Relaxed point defects in AgIrS2O8 (C2/m)

Each is one defect in a periodic cell, named by the atoms that it adds and removes. Nearby atoms may have rearranged, and its site needn't be the most stable one. Unless it was free, the lattice is the bulk crystal's, which may come from another functional.

Ir in place of one S atom (Ag8Ir9O64S15, charge -3), relaxed in r2SCAN:
96
Lattice="-7.6899 0 -7.1859 -8.2533 0 7.4673 -0.2817 10.3291 7.3266" pbc="T T T"
O -7.477 1.337 -5.132
Ir -7.703 0 -3.584
Ir -7.843 5.148 -3.507
O -5.759 -0.001 -3.388
O -9.801 2.555 -3.161
O -7.909 1.498 -2.157
O -3.839 1.332 -2.076
S -8.934 2.555 -1.965
O -7.977 6.559 -2.023
O -12.101 1.262 -1.871
O -8.204 3.878 -1.918
S -12.94 0.006 -1.832
Ir -5.231 0.005 -1.508
O -9.606 2.386 -0.703
O -5.63 5.06 -0.715
O -6.278 0.013 -0.066
Ag -4.126 2.23 -0.043
Ag -11.923 2.602 0.221
Ag -7.91 5.243 0.158
O -10.486 0.032 0.947
O -2.304 0.038 0.905
O -6.301 7.602 0.928
O -6.323 2.657 0.961
O -10.214 5.306 0.98
O -14.273 2.732 1.068
O -3.799 3.82 2.108
S -2.99 5.099 2.062
O -3.941 6.238 2.124
O -3.958 1.165 2.226
S -7.002 2.621 2.216
O -11.801 3.99 2.198
S -10.956 5.215 2.208
S -6.96 7.716 2.202
O -7.773 8.98 2.201
O -7.931 1.449 2.299
S -14.93 2.609 2.341
O -7.867 3.863 2.28
O -11.887 6.393 2.332
O -7.951 6.581 2.329
O -11.961 1.189 2.38
O -2.168 5.144 3.3
O -10.136 0.003 3.408
O -6.153 2.588 3.426
O -6.122 7.678 3.401
O -14.09 2.656 3.539
O -10.136 5.187 3.45
O -10.148 10.325 3.498
Ir -4.127 2.577 3.726
Ir -4.109 7.746 3.744
Ir -8.126 5.179 3.826
Ir -12.077 2.584 3.881
Ir -12.098 7.749 3.878
O -2.074 7.71 4.062
O -10.042 2.604 4.205
O -6.097 5.157 4.161
O -10.08 7.76 4.181
O -14.068 5.166 4.295
O -8.192 8.837 5.179
O -4.079 9.063 5.2
O -8.295 1.359 5.304
O -8.274 3.78 5.316
O -4.335 3.959 5.273
O -12.21 4.061 5.34
O -4.339 6.371 5.284
S -1.227 7.747 5.26
S -9.192 2.576 5.4
S -5.228 5.175 5.359
O -8.462 6.455 5.412
S -9.208 7.77 5.371
O -12.285 9.161 5.402
S -13.2 5.161 5.493
O -12.411 6.454 5.485
O -5.91 5.16 6.623
O -1.843 7.718 6.551
O -9.875 7.929 6.638
O -9.8 2.585 6.695
O -13.909 10.292 6.755
Ag -4.405 8.152 7.246
Ag -0.363 10.328 7.285
Ag -8.2 5.073 7.487
Ag -8.677 10.318 7.466
Ag -12.197 7.721 7.569
O -10.509 5.13 8.293
O -6.599 7.717 8.288
S -7.277 7.711 9.543
O -4.15 9.073 9.497
S -3.286 10.32 9.487
O -8.107 6.445 9.587
O -8.243 8.856 9.65
S -11.347 10.325 9.602
O -8.246 3.733 9.66
O -12.172 9.071 9.659
O -6.434 7.755 10.755
Ir -8.393 10.326 11.104
O -6.361 10.324 11.464
O -8.604 8.978 12.647

Ir in place of one S atom (Ag8Ir9O64S15, charge -1), loosely relaxed in r2SCAN:
96
Lattice="-7.6899 0 -7.1859 -8.2533 0 7.4673 -0.2817 10.3291 7.3266" pbc="T T T"
O -7.497 1.364 -5.123
Ir -7.691 0 -3.599
O -5.734 -0.001 -3.422
O -9.793 2.547 -3.161
O -7.925 1.441 -2.127
O -4.022 1.487 -1.981
S -8.917 2.549 -1.972
O -8.139 3.847 -1.971
O -8.006 6.55 -2.027
S -12.956 0 -1.866
O -12.055 1.206 -1.938
Ir -5.075 0 -1.58
O -9.576 2.431 -0.697
O -5.637 5.147 -0.727
O -6.158 0.001 -0.189
Ag -0.038 0 -0.021
Ag -3.949 2.592 0.074
Ag -7.944 5.181 0.134
Ag -11.894 2.537 0.238
O -2.355 0.002 0.823
O -6.319 2.595 0.941
O -6.252 7.64 0.943
O -10.451 0.002 1.046
O -10.264 5.247 0.97
O -14.225 2.704 1.086
S -2.993 -0.001 2.113
S -2.986 5.132 2.087
O -3.848 6.351 2.123
O -3.897 1.217 2.178
S -6.995 2.586 2.201
O -3.898 3.924 2.185
S -10.957 5.196 2.227
S -6.956 7.703 2.191
O -7.793 8.954 2.212
O -7.927 1.405 2.29
S -14.928 2.625 2.334
O -7.865 3.823 2.264
O -11.821 3.977 2.264
O -11.869 6.404 2.325
O -7.919 6.537 2.269
S -11.07 -0.001 2.351
O -11.94 1.218 2.436
O -2.154 5.131 3.311
O -6.148 2.562 3.412
O -6.157 7.652 3.428
O -10.101 10.327 3.425
O -10.125 5.196 3.45
O -14.128 2.677 3.57
Ir -4.127 2.559 3.719
Ir -8.131 -0.001 3.79
Ir -8.116 5.165 3.795
Ir -4.158 7.681 3.769
Ir -12.128 2.646 3.91
Ir -12.098 7.769 3.859
O -6.111 0 4.11
O -6.097 5.124 4.13
O -2.121 7.715 4.083
O -10.092 2.612 4.224
O -10.075 7.78 4.165
O -14.069 5.205 4.269
O -4.266 6.231 5.213
O -8.214 8.895 5.204
O -8.334 1.365 5.309
O -8.301 3.791 5.31
O -4.425 3.837 5.305
S -5.248 5.103 5.336
S -1.244 7.738 5.263
O -4.303 8.841 5.345
S -9.215 2.591 5.404
O -12.236 4.1 5.351
O -12.398 6.493 5.446
O -8.413 6.487 5.35
S -9.199 7.779 5.353
O -12.336 9.123 5.387
S -13.22 5.225 5.476
O -5.918 5.179 6.601
O -1.856 7.717 6.558
O -9.858 7.89 6.629
O -9.828 2.597 6.699
O -13.908 10.328 6.729
Ag -4.233 7.731 7.4
Ag -8.616 10.325 7.448
Ag -8.227 5.146 7.462
Ag -12.173 7.794 7.563
O -10.544 5.08 8.298
O -6.603 7.745 8.268
S -7.278 7.741 9.528
O -4.177 9.111 9.502
O -8.215 3.777 9.608
O -8.135 6.494 9.584
O -8.223 8.91 9.627
O -12.219 9.108 9.759
O -6.431 7.768 10.738
O -10.442 10.328 10.84
Ir -8.398 5.162 11.122
O -8.63 8.976 12.646

Ir in place of one S atom (Ag8Ir9O64S15, charge -2, atomic moments summing to 0.9 μB), loosely relaxed in r2SCAN:
96
Lattice="-7.6899 0 -7.1859 -8.2533 0 7.4673 -0.2817 10.3291 7.3266" pbc="T T T"
O -7.48 1.344 -5.127
Ir -7.697 0 -3.59
Ir -7.845 5.153 -3.511
O -5.75 0.002 -3.402
O -9.799 2.547 -3.166
O -7.9 1.495 -2.159
O -3.902 1.393 -2.043
S -8.929 2.553 -1.971
O -7.983 6.562 -2.025
O -12.121 1.262 -1.888
O -8.2 3.878 -1.931
S -12.957 0.005 -1.847
Ir -5.184 0.004 -1.53
O -9.599 2.387 -0.707
O -5.618 5.076 -0.724
O -6.238 0 -0.097
Ag -4.079 2.333 -0.003
Ag -11.918 2.595 0.222
Ag -7.916 5.238 0.154
O -2.34 0.043 0.885
O -6.287 7.61 0.933
O -10.462 0.038 0.978
O -6.326 2.63 0.957
O -10.23 5.318 0.981
O -14.262 2.73 1.074
O -3.806 3.825 2.121
S -2.987 5.102 2.069
O -3.932 6.248 2.133
O -3.97 1.155 2.24
S -7.001 2.608 2.215
O -11.79 3.981 2.209
S -10.954 5.215 2.217
S -6.956 7.712 2.202
O -7.777 8.973 2.206
O -7.932 1.432 2.305
S -14.929 2.615 2.342
O -7.865 3.85 2.278
O -11.898 6.388 2.348
O -7.94 6.568 2.318
O -11.954 1.186 2.411
O -2.165 5.143 3.306
O -10.134 0.004 3.444
O -6.151 2.578 3.425
O -6.127 7.674 3.411
O -14.097 2.665 3.548
O -10.132 5.195 3.455
O -10.133 10.328 3.482
Ir -4.127 2.567 3.722
Ir -8.123 5.174 3.82
Ir -4.119 7.725 3.75
Ir -12.087 2.609 3.887
Ir -12.1 7.755 3.873
O -6.097 5.141 4.148
O -2.085 7.712 4.065
O -10.054 2.605 4.206
O -10.081 7.768 4.175
O -14.075 5.177 4.284
O -8.19 8.844 5.178
O -4.139 9.002 5.242
O -8.31 1.356 5.307
O -8.282 3.779 5.316
O -4.33 3.937 5.25
O -12.201 4.094 5.318
S -5.229 5.151 5.342
O -4.337 6.348 5.273
S -1.232 7.746 5.259
S -9.201 2.58 5.401
O -8.458 6.458 5.398
S -9.206 7.774 5.365
O -12.292 9.168 5.375
S -13.205 5.184 5.478
O -12.425 6.486 5.469
O -5.897 5.131 6.612
O -1.845 7.723 6.551
O -9.871 7.929 6.633
O -9.814 2.585 6.694
O -13.914 10.284 6.744
Ag -4.366 8.037 7.292
Ag -0.357 10.327 7.298
Ag -8.199 5.082 7.483
Ag -8.654 10.323 7.451
Ag -12.189 7.734 7.57
O -10.516 5.122 8.295
O -6.603 7.721 8.284
S -7.279 7.718 9.542
O -4.141 9.063 9.5
S -3.287 10.318 9.485
O -8.115 6.457 9.59
O -8.236 8.872 9.646
S -11.336 10.327 9.623
O -8.241 3.744 9.652
O -12.159 9.073 9.682
O -6.432 7.759 10.753
Ir -8.401 10.327 11.11
O -6.388 10.32 11.451
O -8.615 8.985 12.644

S in place of one O atom (Ag8Ir8O63S17, charge -2), loosely relaxed in r2SCAN:
96
Lattice="-7.6899 0 -7.1859 -8.2533 0 7.4673 -0.2817 10.3291 7.3266" pbc="T T T"
O -7.298 1.165 -5.037
O -9.973 0.014 -3.668
O -9.803 2.557 -3.149
O -7.916 6.752 -2.275
O -7.913 1.555 -2.05
O -8.24 3.961 -1.979
S -8.953 2.615 -1.946
S -12.96 0.014 -1.829
O -12.231 1.339 -1.829
O -4.213 1.597 -1.84
S -4.665 0.167 -1.458
O -5.669 4.997 -0.79
O -9.638 2.532 -0.685
O -5.608 0.358 -0.373
Ag -8.042 5.141 0.041
Ag -7.965 0.029 0.123
Ag -3.96 2.662 0.137
Ag -11.955 2.62 0.197
O -6.805 7.752 0.568
O -10.293 0.323 1.015
O -6.432 2.846 0.955
O -10.43 5.276 0.953
O -2.267 0.274 1.089
O -14.253 2.737 1.173
O -3.852 6.073 1.688
S -2.888 5.016 1.891
S -7.172 7.587 1.957
O -3.688 3.719 2.104
O -8.015 6.311 2.07
O -7.677 1.204 2.176
S -7.029 2.573 2.226
S -11.038 5.162 2.248
S -3.023 0.015 2.279
S -10.974 0.071 2.256
O -11.792 3.852 2.276
O -4.137 1.039 2.38
S -14.919 2.523 2.43
O -12.041 6.274 2.432
O -8.027 8.726 2.399
O -12.014 1.136 2.487
O -8.148 3.54 2.49
O -6.062 7.339 2.846
O -2.161 5.261 3.178
O -6.142 2.606 3.399
O -10.163 5.193 3.428
O -10.13 0.073 3.471
O -14.083 2.612 3.648
Ir -4.203 7.857 3.644
Ir -4.127 2.575 3.733
Ir -8.159 5.141 3.765
Ir -12.089 2.633 3.918
Ir -12.116 7.776 3.868
Ir -7.986 10.257 3.929
O -6.14 5.071 4.106
O -2.207 7.825 4.112
O -10.076 2.585 4.243
O -14.091 5.154 4.219
O -10.114 7.697 4.204
S -5.791 9.591 4.276
O -4.166 4.164 5.08
O -8.14 6.737 5.087
O -8.129 1.537 5.15
O -12.144 4.218 5.236
O -4.59 6.555 5.242
S -1.277 7.784 5.227
S -5.237 5.207 5.263
O -12.222 9.244 5.33
S -9.172 2.59 5.402
O -8.443 3.921 5.41
S -13.252 5.211 5.43
S -9.244 7.713 5.398
O -12.59 6.57 5.477
O -8.591 9.064 5.52
O -3.772 9.728 6.215
O -1.823 7.53 6.531
O -5.846 5.022 6.561
O -9.887 7.406 6.643
O -9.759 2.387 6.689
O -13.894 10.203 6.769
Ag -4.215 7.665 7.365
Ag -0.41 10.262 7.395
Ag -8.052 5.102 7.458
Ag -12.455 7.794 7.541
O -10.278 4.803 8.227
O -6.663 7.964 8.236
O -4.003 8.993 9.446
O -7.987 6.41 9.462
S -7.301 7.761 9.505
O -11.951 9.074 9.488
O -8.378 8.785 9.735
O -8.318 3.54 9.791
O -6.432 7.808 10.691
Ir -8.415 5.174 11.058
Ir -8.405 10.327 11.121
O -6.402 10.287 11.484
O -8.797 9.121 12.749

S in place of one O atom (Ag8Ir8O63S17, charge -1, atomic moments summing to 0.9 μB), loosely relaxed in r2SCAN:
96
Lattice="-7.6899 0 -7.1859 -8.2533 0 7.4673 -0.2817 10.3291 7.3266" pbc="T T T"
O -7.307 1.14 -5.067
O -9.838 0.02 -3.707
O -9.792 2.545 -3.15
O -7.963 6.758 -2.303
O -7.887 1.488 -2.117
S -8.916 2.568 -1.967
O -8.181 3.9 -1.983
S -12.954 0.014 -1.838
O -12.231 1.346 -1.824
O -4.216 1.622 -1.797
S -4.69 0.213 -1.43
O -5.668 5.027 -0.781
O -9.569 2.455 -0.692
O -5.656 0.342 -0.37
Ag -8.064 5.096 0.044
Ag -8.018 -0.001 0.131
Ag -3.919 2.751 0.146
Ag -11.924 2.64 0.187
O -6.8 7.78 0.602
O -10.309 0.256 0.981
O -6.398 2.828 0.958
O -10.438 5.25 0.959
O -2.248 0.288 1.054
O -14.257 2.717 1.164
O -3.831 6.168 1.857
S -2.898 5.056 1.974
S -7.204 7.592 1.97
O -3.731 3.777 2.144
O -8.047 6.33 2.065
S -10.984 0.071 2.235
O -7.662 1.195 2.174
S -7.01 2.562 2.223
S -2.962 0.02 2.264
O -11.813 3.851 2.289
S -11.045 5.154 2.256
O -4.075 1.022 2.438
O -11.971 1.189 2.442
S -14.919 2.506 2.421
O -12.035 6.278 2.431
O -8.069 8.742 2.401
O -8.13 3.537 2.467
O -6.134 7.351 2.916
O -2.143 5.221 3.248
O -10.138 0.051 3.445
O -6.134 2.597 3.406
O -10.17 5.186 3.436
O -14.084 2.582 3.64
Ir -4.289 7.871 3.621
Ir -4.12 2.584 3.753
Ir -8.167 5.129 3.757
Ir -12.085 2.642 3.93
Ir -12.107 7.779 3.868
Ir -7.98 10.206 3.882
O -6.154 5.051 4.092
O -2.285 7.825 4.106
O -10.075 2.585 4.239
O -14.076 5.145 4.22
O -10.105 7.7 4.208
S -5.733 9.759 4.186
O -4.168 4.197 5.073
O -8.153 6.693 5.106
O -8.141 1.525 5.154
O -4.656 6.585 5.227
S -1.328 7.777 5.211
O -12.146 4.21 5.26
S -5.266 5.211 5.256
O -12.192 9.267 5.304
S -9.171 2.59 5.398
O -8.432 3.917 5.397
S -13.249 5.217 5.436
S -9.231 7.698 5.396
O -12.577 6.574 5.472
O -8.53 9.038 5.479
O -3.825 9.717 6.187
O -1.866 7.516 6.517
O -5.866 5.025 6.555
O -9.759 2.409 6.69
O -9.864 7.452 6.657
O -13.88 10.185 6.762
Ag -0.375 10.307 7.331
Ag -4.222 7.636 7.39
Ag -8.087 5.089 7.47
Ag -12.382 7.769 7.528
O -6.656 7.949 8.245
O -10.34 4.881 8.266
O -7.985 6.399 9.476
S -7.295 7.749 9.515
O -3.933 8.998 9.461
O -12.025 9.098 9.484
O -8.375 8.773 9.739
O -8.317 3.521 9.792
O -6.424 7.803 10.7
Ir -8.4 5.154 11.065
Ir -8.409 10.319 11.115
O -6.405 10.286 11.481
O -8.855 9.114 12.731

S in place of one Ir atom (Ag8Ir7O64S17, charge +1), loosely relaxed in r2SCAN:
96
Lattice="-7.6899 0 -7.1859 -8.2533 0 7.4673 -0.2817 10.3291 7.3266" pbc="T T T"
O -7.636 1.339 -4.985
O -9.702 0.005 -3.848
S -7.848 0.019 -3.532
O -5.937 0.017 -3.196
O -9.797 2.571 -3.149
O -4.16 1.221 -2.075
S -5.034 0.005 -1.978
O -8.044 1.332 -2.04
O -8.056 3.773 -2.003
O -8.069 6.528 -2.001
O -12.034 1.217 -1.93
S -8.956 2.576 -1.945
O -5.704 0.002 -0.716
O -9.608 2.522 -0.673
O -5.647 5.16 -0.741
Ag -3.987 2.667 0.065
Ag -7.966 5.179 0.142
Ag -11.96 2.576 0.21
O -2.252 0.012 0.85
O -6.301 2.579 0.946
O -6.313 7.757 0.939
O -10.31 0.002 1.016
O -10.302 5.162 1.011
O -14.319 2.508 1.093
S -2.925 0.005 2.107
S -3 5.169 2.141
O -3.798 1.212 2.228
S -6.982 2.58 2.209
O -3.904 3.958 2.211
O -3.889 6.39 2.205
S -6.988 7.745 2.203
S -10.983 0 2.283
O -7.878 1.366 2.278
O -7.878 3.796 2.277
O -11.862 3.932 2.34
S -10.974 5.156 2.278
O -7.889 6.543 2.276
O -7.892 8.979 2.258
O -11.884 1.212 2.352
S -14.967 2.576 2.366
O -11.879 6.366 2.352
O -6.143 2.581 3.425
O -2.162 5.158 3.357
O -6.158 7.766 3.419
O -10.133 5.163 3.491
O -14.128 2.575 3.571
Ir -4.128 2.589 3.736
Ir -4.135 7.746 3.727
Ir -8.113 0 3.806
Ir -8.115 5.157 3.802
Ir -12.099 2.584 3.874
Ir -12.092 7.741 3.874
O -2.116 7.745 4.041
O -6.085 -0.001 4.113
O -6.096 5.169 4.107
O -10.083 2.578 4.179
O -14.066 5.165 4.247
O -10.073 7.76 4.173
O -4.445 9.12 5.239
O -8.34 1.374 5.325
O -8.354 3.805 5.332
O -4.37 3.938 5.26
S -5.259 5.162 5.323
O -4.356 6.371 5.251
O -8.337 6.548 5.324
S -1.276 7.746 5.255
O -8.313 8.985 5.283
S -9.244 2.583 5.395
O -12.318 3.965 5.387
O -12.341 6.396 5.403
S -9.228 7.755 5.378
O -12.304 9.119 5.388
S -13.226 5.17 5.461
S -13.21 10.327 5.462
O -1.954 7.744 6.519
O -5.933 5.163 6.588
O -9.888 7.805 6.648
O -9.922 2.577 6.659
O -13.878 10.321 6.731
Ag -4.274 7.665 7.391
Ag -8.26 5.17 7.463
Ag -12.231 7.752 7.536
Ag -8.283 10.324 7.491
Ag -16.174 10.314 7.578
O -10.577 5.164 8.344
O -6.584 7.755 8.275
S -7.262 7.747 9.539
O -4.063 9.115 9.547
O -8.178 3.772 9.611
O -8.151 6.522 9.601
O -8.168 8.953 9.611
O -12.165 9.116 9.674
O -6.42 7.75 10.752
O -10.42 10.327 10.82
Ir -8.395 5.169 11.128
O -8.632 8.959 12.654
